Relaxed surfaces of Pb4Zr3TiO12 (I4mm)

Miller indices refer to the conventional cell with roughly a = 8.2 Å, c = 8.7 Å. A slab's termination, or an adsorbate's site, needn't be the most stable one. Unless it was free, the lattice is the bulk crystal's, which may come from another functional.

A (001) slab (36 O, 12 Pb, 3 Ti and 9 Zr atoms), relaxed in r2SCAN with the first 24 atoms held:
60
Lattice="8.1478 0 0 0 8.1478 0 0 0 27.8394" pbc="T T F"
Pb 2.131 2.131 11.78
Pb 6.017 2.131 11.78
Pb 2.131 6.017 11.78
Pb 6.017 6.017 11.78
O 4.074 0 12.238
O 0 4.074 12.238
O 4.074 4.074 12.292
O 0 0 12.379
Ti 0 0 14.125
Zr 4.074 0 14.207
Zr 0 4.074 14.207
Zr 4.074 4.074 14.262
O 1.96 0 14.522
O 6.188 0 14.522
O 0 1.96 14.522
O 0 6.188 14.522
O 4.074 2.028 14.584
O 2.028 4.074 14.584
O 6.12 4.074 14.584
O 4.074 6.12 14.584
Pb 1.943 1.943 16.06
Pb 6.205 1.943 16.06
Pb 1.943 6.205 16.06
Pb 6.205 6.205 16.06
Pb 2.021 6.795 7.258
Pb 2.139 2.65 7.38
O 0.574 3.983 8.022
O 0.513 8.134 8.01
O 3.551 8.114 8.014
O 3.718 4.014 8.17
Zr 0.028 0.01 9.902
Zr 4.056 0.008 9.9
Zr 0.001 4.078 9.887
Ti 4.043 4.085 9.884
O 6.028 4.061 10.235
O 6.106 0.018 10.263
O 0.036 2.046 10.346
O 4.039 2.107 10.286
O 4.068 6.033 10.286
O 0.005 6.104 10.322
O 2.111 4.067 10.399
O 2.04 8.113 10.477
O 4.055 0 16.592
O 0.024 4.074 16.632
O 0.049 0 16.729
O 4.013 4.074 16.695
Ti 4.153 4.074 18.414
Zr 4.148 0 18.496
Zr 8.007 4.074 18.532
Zr 8.076 0 18.633
O 5.993 4.074 18.706
O 6.099 0 18.885
O 3.886 2.108 18.881
O 3.886 6.04 18.881
O 0.192 2.06 19.091
O 0.192 6.088 19.091
O 2.077 4.074 19.159
O 2.084 0 19.297
Pb 2.151 2.123 20.342
Pb 2.151 6.025 20.342

A (100) slab (36 O, 12 Pb, 3 Ti and 9 Zr atoms), relaxed in r2SCAN:
60
Lattice="8.1478 0 0 0 8.5596 0 0 0 27.2032" pbc="T T F"
O 0 2.768 7.56
Pb 2.202 4.041 7.636
Pb 5.945 4.041 7.636
O 4.074 2.627 7.71
O 4.074 5.046 8.95
O 0 4.817 9.438
O 2.009 7.081 9.422
O 6.139 7.081 9.422
Ti 4.074 2.275 9.525
Zr 0 2.426 9.456
O 2.13 2.81 9.594
O 6.018 2.81 9.594
Zr 4.074 6.928 9.57
O 4.074 0.528 9.695
Zr 0 6.776 9.655
O 0 0.47 9.914
O 4.074 2.851 11.495
Pb 2.078 4.323 11.523
Pb 6.07 4.323 11.523
O 4.074 6.861 11.527
Pb 1.888 0.083 11.599
Pb 6.26 0.083 11.599
O 0 2.936 11.577
O 0 6.942 11.653
O 0 0.528 13.602
O 4.074 0.469 13.602
Zr 0 2.521 13.602
Zr 4.074 2.461 13.602
O 2.044 2.834 13.602
O 6.104 2.834 13.602
O 4.074 4.764 13.602
O 0 4.879 13.602
Ti 0 6.625 13.602
Zr 4.074 6.73 13.602
O 1.948 7.018 13.602
O 6.2 7.018 13.602
Pb 1.888 0.083 15.604
Pb 6.26 0.083 15.604
O 0 2.936 15.627
O 0 6.942 15.55
O 4.074 2.851 15.709
Pb 2.078 4.323 15.68
Pb 6.07 4.323 15.68
O 4.074 6.861 15.676
O 0 0.47 17.29
O 4.074 0.528 17.508
Zr 0 6.776 17.548
O 2.13 2.81 17.609
O 6.018 2.81 17.609
Zr 4.074 6.928 17.633
Ti 4.074 2.275 17.678
Zr 0 2.426 17.747
O 0 4.817 17.765
O 2.009 7.081 17.782
O 6.139 7.081 17.782
O 4.074 5.046 18.253
O 4.074 2.627 19.494
O 0 2.768 19.643
Pb 2.202 4.041 19.567
Pb 5.945 4.041 19.567

A (001) slab (36 O, 12 Pb, 3 Ti and 9 Zr atoms), relaxed in r2SCAN with the first 20 atoms held:
60
Lattice="8.1478 0 0 0 8.1478 0 0 0 26.3641" pbc="T T F"
Pb 2.131 2.131 11.78
Pb 6.017 2.131 11.78
Pb 2.131 6.017 11.78
Pb 6.017 6.017 11.78
O 4.074 0 12.238
O 0 4.074 12.238
O 4.074 4.074 12.292
O 0 0 12.379
Ti 0 0 14.125
Zr 4.074 0 14.207
Zr 0 4.074 14.207
Zr 4.074 4.074 14.262
O 1.96 0 14.522
O 6.188 0 14.522
O 0 1.96 14.522
O 0 6.188 14.522
O 4.074 2.028 14.584
O 2.028 4.074 14.584
O 6.12 4.074 14.584
O 4.074 6.12 14.584
Pb 1.788 1.788 7.947
Pb 6.36 1.788 7.947
Pb 1.788 6.36 7.947
Pb 6.36 6.36 7.947
O 0 0 7.988
O 4.074 0 7.967
O 0 4.074 7.967
O 4.074 4.074 8.138
Ti 4.074 4.074 9.842
O 1.998 0 9.885
Zr 4.074 0 9.945
O 6.149 0 9.885
O 0 1.998 9.885
Zr 0 4.074 9.945
O 0 6.149 9.885
O 4.074 2.092 10.216
O 2.092 4.074 10.216
O 6.056 4.074 10.216
O 4.074 6.056 10.216
Zr 0 0 10.319
Pb 1.988 1.988 16.344
Pb 6.16 1.988 16.344
Pb 1.988 6.16 16.344
Pb 6.16 6.16 16.344
O 4.074 0 16.419
O 0 4.074 16.419
O 4.074 4.074 16.426
O 0 0 16.46
Ti 4.074 4.074 18.2
Zr 0 0 18.418
Zr 4.074 0 18.375
O 4.074 2.13 18.43
Zr 0 4.074 18.375
O 2.13 4.074 18.43
O 6.018 4.074 18.43
O 4.074 6.018 18.43
O 2.054 0 18.622
O 6.093 0 18.622
O 0 2.054 18.622
O 0 6.093 18.622

A (101) slab (48 O, 16 Pb, 4 Ti and 12 Zr atoms), relaxed in r2SCAN with the first 32 atoms held:
80
Lattice="8.1478 0 0 0 11.8175 0 0 0 26.9388" pbc="T T F"
Pb 2.131 1.633 11.678
Pb 6.017 1.633 11.678
Pb 1.943 7.542 11.678
Pb 6.205 7.542 11.678
Ti 0 4.801 11.752
Zr 4.074 4.86 11.809
Ti 4.074 10.709 11.752
Zr 0 10.769 11.809
O 1.96 5.088 12.026
O 6.188 5.088 12.026
O 2.114 10.997 12.026
O 6.033 10.997 12.026
O 0 0.625 13.402
O 4.074 0.664 13.439
O 0 3.737 13.445
O 4.074 6.534 13.402
O 0 6.573 13.439
O 4.074 9.646 13.445
O 4.074 3.735 13.537
O 0 9.644 13.537
Pb 1.943 4.862 14.493
Pb 6.205 4.862 14.493
Pb 2.131 10.771 14.493
Pb 6.017 10.771 14.493
Zr 0 2.051 14.759
Zr 4.074 2.091 14.797
Zr 0 8 14.797
Zr 4.074 7.96 14.759
O 2.028 2.325 15.019
O 6.12 2.325 15.019
O 2.046 8.233 15.019
O 6.102 8.233 15.019
Pb 5.682 5.066 6.648
Pb 6.538 10.974 6.648
O 7.976 0.517 7.582
O 4.247 6.431 7.579
O 4.774 0.072 7.686
O 4.367 3.356 7.668
O 7.448 5.981 7.686
O 7.85 9.263 7.668
Pb 2.673 4.358 8.672
Pb 1.399 10.267 8.67
Zr 4.296 1.594 8.757
Zr 7.926 7.502 8.757
O 2.118 2.019 8.915
O 1.956 7.927 8.911
Zr 0.042 1.797 9.02
Zr 4.031 7.706 9.02
O 6.2 1.963 9.41
O 6.022 7.869 9.417
O 3.9 3.44 10.493
O 0.172 9.351 10.491
O 0.196 0.569 10.556
O 0.113 3.522 10.556
O 3.878 6.475 10.553
O 3.962 9.43 10.556
O 4.051 0.56 10.691
O 0.021 6.468 10.692
O 0.32 0.754 16.433
O 0.211 3.705 16.4
O 4.393 6.662 16.432
O 4.288 9.616 16.399
O 3.681 0.802 16.585
O 3.867 3.685 16.578
O 7.754 6.709 16.583
O 7.94 9.595 16.577
Pb 1.999 2.16 17.411
Pb 6.073 8.069 17.41
Ti 3.849 5.25 17.459
Ti 7.923 11.158 17.459
Zr 0.281 5.166 17.661
Zr 4.355 11.075 17.662
O 2.159 5.534 18.085
O 6.233 11.443 18.083
O 4.975 5.15 18.846
O 0.902 11.059 18.848
Pb 5.894 3.296 19.348
O 7.66 4.401 19.289
O 3.588 10.311 19.292
Pb 1.821 9.209 19.363

A (103) slab (48 O, 16 Pb, 4 Ti and 12 Zr atoms), relaxed in r2SCAN with the first 31 atoms held:
80
Lattice="8.1478 0 0 4.0739 12.9493 0 0 0 25.2931" pbc="T T F"
Ti 8.148 9.88 10.627
Zr 4.074 9.908 10.705
O 6.188 10.012 11.002
O 10.107 10.012 11.002
O 4.074 1.567 11.539
O 8.148 8.162 11.65
O 8.148 1.614 11.673
O 4.074 8.118 11.731
Pb 6.205 12.354 11.811
Pb 10.091 12.354 11.811
Zr 4.074 6.081 12.104
Zr 8.148 6.063 12.052
O 2.028 6.187 12.407
O 6.12 6.187 12.407
O 4.074 10.671 12.886
O 8.148 10.689 12.937
O 8.148 4.171 13.047
O 4.074 4.256 13.084
Pb 6.205 8.686 13.096
Pb 10.091 8.686 13.096
Ti 8.148 2.191 13.32
Zr 4.074 2.218 13.398
O 1.96 2.322 13.695
O 6.188 2.322 13.695
O 8.148 6.826 14.232
O 8.148 0.472 14.343
O 4.074 0.429 14.424
O 4.074 6.873 14.366
Pb 1.943 4.664 14.504
Pb 6.205 4.664 14.504
Zr 4.074 11.322 14.744
O 8.157 6.322 7.311
O 4.097 6.181 7.434
Pb 5.425 10.749 7.455
Pb 9.527 10.803 7.633
O 4.08 12.421 7.574
O 8.212 12.496 7.614
Pb 10.233 7.046 8.208
Pb 6.104 7.051 8.252
Zr 8.148 4.589 8.379
O 2.109 4.706 8.375
O 6.054 4.664 8.354
Ti 4.095 4.63 8.545
O 4.158 9.542 8.721
O 8.196 2.629 8.904
O 4.042 2.755 8.901
O 8.178 9.52 8.87
Zr 8.133 0.577 9.184
Zr 4.061 0.655 9.219
O 2.032 0.803 9.641
O 6.109 0.839 9.641
O 4.1 5.341 10.2
O 8.13 5.369 10.167
O 8.18 11.862 10.384
O 4.085 11.959 10.456
Pb 2.039 2.984 10.576
Pb 6.109 2.96 10.682
O 10.214 10.867 14.812
Zr 8.206 11.341 14.898
O 6.116 11.473 15.226
O 3.992 3.099 15.57
O 8.244 3.136 15.637
Pb 1.883 0.944 15.806
O 4.214 9.465 15.861
Ti 3.998 7.446 16.003
O 8.017 9.527 15.993
Zr 8.196 7.45 16.066
Pb 6.147 0.861 16.248
O 10.27 7.704 16.22
O 6.074 7.682 16.436
O 11.756 12.167 16.699
O 8.795 12.13 16.769
O 4.046 5.771 16.952
O 8.203 5.713 17.12
Pb 6.03 9.843 17.161
Pb 10.307 10.472 17.245
Zr 4.058 3.894 17.336
Zr 8.174 3.833 17.433
O 6.096 3.487 17.81
O 2.061 3.47 17.87
